Relaxed structures: P6/mmm YCo5(0001) on R-3m Sb2Te2Se(0001)

3 cells of YCo5(0001) on 4 of Sb2Te2Se(0001), with [01-10] along [1-210]; the film is strained by −1.5% and −1.5% in the plane and +1.6% along its normal. The learned potential PET-MAD placed the film on the substrate, for up to three pairs of terminations. DFT then relaxed up to 6 Å on each side of the interface, with the rest of the substrate held and the rest of the film rigid, and the same atoms of each slab alone.

The interface (45 Co, 24 Sb, 12 Se, 24 Te and 9 Y atoms), relaxed in r2SCAN+rVV10:
114
Lattice="8.3982 0 0 -4.1991 7.273 0 0 0 53.76" pbc="T T F"
Te -2.095 3.635 7.263
Te 2.104 3.635 7.263
Te -4.194 7.272 7.263
Te 0.005 7.272 7.263
Sb 2.103 1.214 8.987
Sb 6.302 1.214 8.987
Sb 0.004 4.85 8.987
Sb 4.203 4.85 8.987
Se 0.006 2.427 10.784
Se 4.205 2.427 10.784
Se -2.094 6.063 10.784
Se 2.105 6.063 10.784
Sb 0 0 12.577
Sb 4.199 0 12.577
Sb -2.1 3.636 12.577
Sb 2.099 3.636 12.577
Te 2.099 1.212 14.312
Te 6.299 1.212 14.312
Te 0 4.849 14.312
Te 4.199 4.849 14.312
Te 0 2.424 17.421
Te 4.199 2.424 17.421
Te -2.1 6.061 17.421
Te 2.099 6.061 17.421
Sb 0 0 19.155
Sb 4.199 0 19.155
Sb -2.099 3.636 19.155
Sb 2.099 3.636 19.155
Se 2.099 1.212 20.936
Se 6.299 1.212 20.936
Se 0 4.849 20.936
Se 4.199 4.849 20.936
Sb 0 2.424 22.718
Sb 4.199 2.424 22.718
Sb -2.1 6.061 22.718
Sb 2.099 6.061 22.718
Te 0 0 24.452
Te 4.199 0 24.452
Te -2.099 3.636 24.452
Te 2.099 3.636 24.452
Te 2.099 1.212 27.561
Te 6.299 1.212 27.561
Te 0 4.849 27.561
Te 4.199 4.849 27.561
Sb 0 2.424 29.295
Sb 4.199 2.424 29.295
Sb -2.1 6.061 29.295
Sb 2.099 6.061 29.295
Se 0.037 0.023 31.02
Se 0.093 7.222 31.007
Se 2.096 3.678 31.152
Se -2.143 3.755 31.206
Sb -0.841 5.522 32.791
Sb 1.773 0.794 32.895
Sb 3.863 4.606 32.884
Sb -0.767 1.429 34.455
Te 1.865 6.337 34.491
Te 4.295 2.256 34.678
Te -2.889 5.778 35.64
Te 1.04 3.472 35.721
Co 1.064 0.978 36.748
Co 3.238 4.711 36.772
Co 3.171 7.108 36.809
Co -1.003 2.255 36.935
Co 3.107 2.275 36.93
Co 5.284 3.417 36.9
Co 1.081 5.848 36.936
Co -0.977 4.63 36.978
Co -0.993 7.098 36.96
Y -3.145 5.864 38.835
Co -0.361 0.968 38.893
Co 2.512 0.956 38.904
Y 5.285 1.008 38.939
Co -1.805 3.378 38.932
Y 1.083 3.424 38.883
Co 3.968 3.396 38.901
Co 2.484 5.895 38.893
Co -0.327 5.972 38.929
Co 1.043 1.007 40.876
Co -1.019 2.218 40.88
Co 3.165 2.236 40.874
Co 5.292 3.46 40.892
Co 3.178 4.636 40.875
Co -1.026 4.672 40.886
Co 1.072 5.855 40.887
Co 3.172 7.046 40.858
Co -1.05 7.098 40.898
Co -0.332 1.021 42.852
Co 2.467 1.021 42.852
Y 5.267 1.021 42.852
Co -1.732 3.445 42.852
Y 1.068 3.445 42.852
Co 3.867 3.445 42.852
Y -3.131 5.869 42.852
Co -0.332 5.869 42.852
Co 2.467 5.869 42.852
Co 1.068 1.021 44.827
Co -1.032 2.233 44.827
Co 3.167 2.233 44.827
Co 5.267 3.445 44.827
Co -1.032 4.657 44.827
Co 3.167 4.657 44.827
Co 1.068 5.869 44.827
Co -1.032 7.082 44.827
Co 3.167 7.082 44.827
Co -0.332 1.021 46.803
Co 2.467 1.021 46.803
Y 5.267 1.021 46.803
Co -1.732 3.445 46.803
Y 1.068 3.445 46.803
Co 3.867 3.445 46.803
Y -3.131 5.869 46.803
Co -0.332 5.869 46.803
Co 2.467 5.869 46.803

The strained slab of P6/mmm YCo5(0001) alone (45 Co and 9 Y atoms), relaxed in r2SCAN+rVV10:
54
Lattice="8.3982 0 0 -4.1991 7.273 0 0 0 23.04" pbc="T T F"
Co 0.988 1.057 6.589
Co -1.101 2.299 6.615
Co 3.159 2.267 6.638
Co 5.214 3.606 6.594
Co -1.141 4.748 6.593
Co 3.128 4.756 6.598
Co 1.001 5.932 6.607
Co -1.175 7.085 6.603
Co 3.208 7.084 6.657
Co 2.4 1.137 8.54
Co -1.78 3.441 8.545
Y 0.984 3.521 8.546
Co 3.753 3.484 8.541
Y -3.205 5.936 8.518
Co -0.322 5.953 8.546
Y 5.187 1.095 8.567
Co -0.439 1.171 8.553
Co 2.297 5.929 8.556
Co 0.989 1.089 10.537
Co -1.103 2.308 10.545
Co 3.086 2.309 10.528
Co 5.193 3.52 10.525
Co -1.113 4.733 10.531
Co 3.094 4.731 10.537
Co 0.991 5.94 10.549
Co -1.115 7.149 10.524
Co 3.103 7.143 10.525
Co -0.406 1.093 12.508
Co 2.394 1.093 12.508
Y 5.193 1.093 12.508
Co -1.805 3.517 12.508
Y 0.994 3.517 12.508
Co 3.793 3.517 12.508
Y -3.205 5.941 12.508
Co -0.406 5.941 12.508
Co 2.394 5.941 12.508
Co 0.994 1.093 14.483
Co -1.106 2.305 14.483
Co 3.093 2.305 14.483
Co 5.193 3.517 14.483
Co -1.106 4.729 14.483
Co 3.093 4.729 14.483
Co 0.994 5.941 14.483
Co -1.106 7.153 14.483
Co 3.093 7.153 14.483
Co -0.406 1.093 16.459
Co 2.394 1.093 16.459
Y 5.193 1.093 16.459
Co -1.805 3.517 16.459
Y 0.994 3.517 16.459
Co 3.793 3.517 16.459
Y -3.205 5.941 16.459
Co -0.406 5.941 16.459
Co 2.394 5.941 16.459

The interface (45 Co, 24 Sb, 12 Se, 24 Te and 9 Y atoms), relaxed in r2SCAN+rVV10:
114
Lattice="8.3982 0 0 -4.1991 7.273 0 0 0 53.76" pbc="T T F"
Te -2.095 3.635 6.924
Te 2.104 3.635 6.924
Te -4.194 7.272 6.924
Te 0.005 7.272 6.924
Sb 2.103 1.214 8.648
Sb 6.302 1.214 8.648
Sb 0.004 4.85 8.648
Sb 4.203 4.85 8.648
Se 0.006 2.427 10.444
Se 4.205 2.427 10.444
Se -2.094 6.063 10.444
Se 2.105 6.063 10.444
Sb 0 0 12.238
Sb 4.199 0 12.238
Sb -2.1 3.636 12.238
Sb 2.099 3.636 12.238
Te 2.099 1.212 13.972
Te 6.299 1.212 13.972
Te 0 4.849 13.972
Te 4.199 4.849 13.972
Te 0 2.424 17.081
Te 4.199 2.424 17.081
Te -2.1 6.061 17.081
Te 2.099 6.061 17.081
Sb 0 0 18.815
Sb 4.199 0 18.815
Sb -2.099 3.636 18.815
Sb 2.099 3.636 18.815
Se 2.099 1.212 20.597
Se 6.299 1.212 20.597
Se 0 4.849 20.597
Se 4.199 4.849 20.597
Sb 0 2.424 22.378
Sb 4.199 2.424 22.378
Sb -2.1 6.061 22.378
Sb 2.099 6.061 22.378
Te 0 0 24.112
Te 4.199 0 24.112
Te -2.099 3.636 24.112
Te 2.099 3.636 24.112
Te 2.099 1.212 27.221
Te 6.299 1.212 27.221
Te 0 4.849 27.221
Te 4.199 4.849 27.221
Sb 0 2.424 28.956
Sb 4.199 2.424 28.956
Sb -2.1 6.061 28.956
Sb 2.099 6.061 28.956
Se -2.098 3.666 30.713
Se 0.008 7.125 30.724
Se 0.163 0.177 30.754
Se 1.962 3.736 30.77
Sb -0.096 4.802 32.054
Sb 6.761 0.764 32.619
Sb 3.739 5.537 33.075
Sb 2.64 1.531 33.3
Te 0.201 2.262 34.553
Te -2.147 6.335 34.619
Te 5.184 2.97 34.919
Te 1.422 5.593 34.926
Y 3.046 1.776 36.736
Y -0.947 4.302 36.903
Y 3.383 6.765 36.883
Co 0.341 1.911 37.035
Co 5.931 1.826 37.06
Co 4.555 4.2 37.054
Co 1.912 4.323 37.077
Co -2.324 6.643 37.061
Co 0.537 6.78 37.06
Co 1.129 0.66 38.925
Co 1.108 3.067 38.939
Co -0.954 6.7 38.944
Co 5.328 0.65 38.988
Co -0.997 1.882 38.962
Co 5.295 3.064 38.971
Co 3.235 4.278 38.986
Co -3.051 5.494 38.965
Co 1.16 5.505 38.969
Co 0.384 1.856 40.946
Y 3.225 1.861 40.906
Y -0.976 4.292 40.933
Co -2.385 6.697 40.943
Y 3.237 6.715 40.905
Co 6.095 1.877 40.968
Co 1.797 4.34 40.958
Co 4.65 4.312 40.967
Co 0.434 6.65 40.965
Co 1.133 0.653 42.923
Co 5.332 0.653 42.923
Co -0.967 1.865 42.923
Co 1.132 3.078 42.923
Co 5.332 3.078 42.923
Co 3.232 4.29 42.923
Co -3.067 5.502 42.923
Co 1.133 5.502 42.923
Co -0.967 6.714 42.923
Co 0.433 1.865 44.898
Y 3.232 1.865 44.898
Co 6.031 1.865 44.898
Y -0.967 4.29 44.898
Co 1.832 4.29 44.898
Co 4.632 4.29 44.898
Co -2.367 6.714 44.898
Co 0.433 6.714 44.898
Y 3.232 6.714 44.898
Co 1.133 0.653 46.874
Co 5.332 0.653 46.874
Co -0.967 1.865 46.874
Co 1.132 3.078 46.874
Co 5.332 3.078 46.874
Co 3.232 4.29 46.874
Co -3.067 5.502 46.874
Co 1.133 5.502 46.874
Co -0.967 6.714 46.874

The strained slab of P6/mmm YCo5(0001) alone (45 Co and 9 Y atoms), relaxed in r2SCAN+rVV10:
54
Lattice="8.3982 0 0 -4.1991 7.273 0 0 0 23.04" pbc="T T F"
Y 3.225 1.863 6.531
Y -0.978 4.29 6.538
Y 3.216 6.716 6.532
Co 0.426 1.858 6.651
Co 6.02 1.862 6.651
Co 1.831 4.289 6.651
Co 4.613 4.291 6.651
Co -2.382 6.72 6.651
Co 0.424 6.716 6.651
Co 1.119 0.651 8.537
Co 5.322 0.652 8.549
Co -0.978 1.868 8.525
Co 1.122 3.077 8.532
Co 5.324 3.08 8.522
Co 3.222 4.292 8.537
Co -3.081 5.504 8.534
Co 1.12 5.5 8.525
Co -0.979 6.71 8.522
Co 0.431 1.798 10.542
Co 6.014 1.847 10.54
Y 3.225 1.863 10.5
Y -0.977 4.289 10.502
Co 1.884 4.316 10.542
Co 4.56 4.265 10.541
Co 0.434 6.729 10.54
Y 3.217 6.716 10.516
Co -2.387 6.779 10.541
Co 1.122 0.653 12.508
Co 5.321 0.653 12.508
Co -0.978 1.865 12.508
Co 1.122 3.077 12.508
Co 5.321 3.077 12.508
Co 3.222 4.29 12.508
Co -3.077 5.502 12.508
Co 1.122 5.502 12.508
Co -0.977 6.714 12.508
Co 0.422 1.865 14.483
Y 3.222 1.865 14.483
Co 6.021 1.865 14.483
Y -0.978 4.29 14.483
Co 1.822 4.29 14.483
Co 4.621 4.29 14.483
Co -2.377 6.714 14.483
Co 0.422 6.714 14.483
Y 3.222 6.714 14.483
Co 1.122 0.653 16.459
Co 5.321 0.653 16.459
Co -0.978 1.865 16.459
Co 1.122 3.077 16.459
Co 5.321 3.077 16.459
Co 3.222 4.29 16.459
Co -3.077 5.502 16.459
Co 1.122 5.502 16.459
Co -0.977 6.714 16.459
